Computed properties of Ba3SrAu2O4Cl2 (Cm)

Ba3SrAu2O4Cl2 was built from Ba2AuO2I (R-3m; itself a constructed crystal) by replacing 25% of the Ba by Sr in an ordered pattern, then replacing I by Cl.

Method
r2SCAN: meta-GGA DFT (our DFT code), gave the structure
HSE06: hybrid DFT (our DFT code), at the r2SCAN geometry
PBEsol: plane-wave DFT (our DFT code), relaxed for itself

Computing times, on virtual CPUs of a shared Intel Xeon server
Method | k-points | One run
r2SCAN (our DFT code) | 6×4×6 | 4.6 min on 2 CPUs
PBEsol (our DFT code) | 6×4×6 | 3.2 min on 2 CPUs
MVS (VASP) | 6×4×6 | not given
r2SCAN (our DFT code, second run) | 6×4×6 | 2.9 min on 2 CPUs
HSE06 (our DFT code) | 3×2×3 | 3.4 min on 1 CPU
DD-r2SCANH+SOC (our DFT code) | 3×2×3 | 9.8 min on 6 CPUs
One run is the wall time to compute the 12-atom cell from scratch, at fixed geometry with those k-points, plus any analysis of its bands, orbitals and charges, which differs between methods. One run of DD-r2SCANH+SOC (our DFT code) leaves out the run for its permittivity.

Structure
data_Ba3SrAu2O4Cl2
_symmetry_space_group_name_H-M 'Cm'
_symmetry_Int_Tables_number 8
_cell_length_a 19.38
_cell_length_b 4.24
_cell_length_c 7.362
_cell_angle_alpha 90
_cell_angle_beta 97.37
_cell_angle_gamma 90
loop_
_atom_site_label
_atom_site_fract_x
_atom_site_fract_y
_atom_site_fract_z
O1 0.8987 0 0.9629
O2 0.3966 0 0.4682
O3 0.1071 0 0.0191
O4 0.605 0 0.5522
Cl1 0.2458 0 0.7562
Cl2 0.7467 0 0.2404
Sr1 0.6374 0 0.8801
Ba1 0.1318 0 0.3772
Ba2 0.3662 0 0.1213
Ba3 0.8608 0 0.6209
Au1 0.0031 0 0.9893
Au2 0.5007 0 0.512

Properties
Property | Method and value
Band gap (eV) | r2SCAN gives 2.65, HSE06 gives 3.56, PBEsol gives 2.25
Formation energy (eV/atom) | r2SCAN gives −2.300, PBEsol gives −2.117
Volume per atom (Å³) | r2SCAN gives 25.00, PBEsol gives 24.24
Mean static permittivity | r2SCAN gives 8.5, PBEsol gives 9.1

In r2SCAN the gap is direct; the valence edge is mainly O p and Au d. The hybrid DD-r2SCANH+SOC in our DFT code disagrees on the band gap, giving 4.58 eV.

Stability
At 0 K, r2SCAN finds no imaginary vibration at the zone centre.